Relaxed structures: WSi2N4 on ZrS2

In the stack, the two sheets are strained by up to about 3% to share a cell.

The stack (N28S8Si14W7Zr4), relaxed in r2SCAN+rVV10:
61
Lattice="7.5098 0 0 -3.7549 6.5036 0 0 0 27.1516" pbc="T T F"
S 0 2.167 7.041
S 3.754 2.168 7.041
S -1.878 5.42 7.04
S 1.878 5.419 7.041
Zr 0 0 8.444
Zr 3.755 0 8.443
Zr -1.878 3.252 8.444
Zr 1.877 3.251 8.443
S 1.879 1.083 9.848
S 5.631 1.084 9.848
S -0.001 4.335 9.842
S 3.756 4.338 9.847
N 3.529 0.789 13.147
N 0.845 1.72 13.15
N 5.673 2.649 13.147
N -2.371 5.435 13.145
N 2.456 6.363 13.149
N 2.99 3.575 13.152
N 0.311 4.507 13.158
Si 1.918 0.48 13.66
Si -0.764 1.409 13.662
Si 4.064 2.337 13.663
Si 1.382 3.267 13.667
Si -1.299 4.196 13.664
Si 3.529 5.124 13.662
Si 0.848 6.055 13.665
N 1.919 0.48 15.391
N -0.764 1.409 15.392
N 4.065 2.337 15.393
N 1.383 3.266 15.395
N -1.3 4.196 15.394
N 3.529 5.125 15.392
N 0.847 6.055 15.394
W 0.31 0.17 16.665
W 5.138 1.099 16.667
W 2.456 2.027 16.667
W -0.227 2.957 16.667
W 4.601 3.886 16.666
W 1.919 4.816 16.667
W -0.763 5.745 16.666
N 1.919 0.479 17.939
N -0.762 1.409 17.94
N 4.064 2.338 17.94
N 1.383 3.267 17.94
N -1.299 4.196 17.939
N 3.529 5.125 17.939
N 0.846 6.054 17.939
Si 1.919 0.48 19.669
Si -0.762 1.409 19.67
Si 4.065 2.338 19.67
Si 1.384 3.267 19.67
Si -1.298 4.196 19.669
Si 3.529 5.125 19.669
Si 0.847 6.055 19.67
N 3.528 0.789 20.184
N 0.847 1.719 20.184
N 5.675 2.647 20.184
N 2.993 3.577 20.184
N 0.311 4.506 20.184
N -2.371 5.434 20.184
N 2.456 6.364 20.184
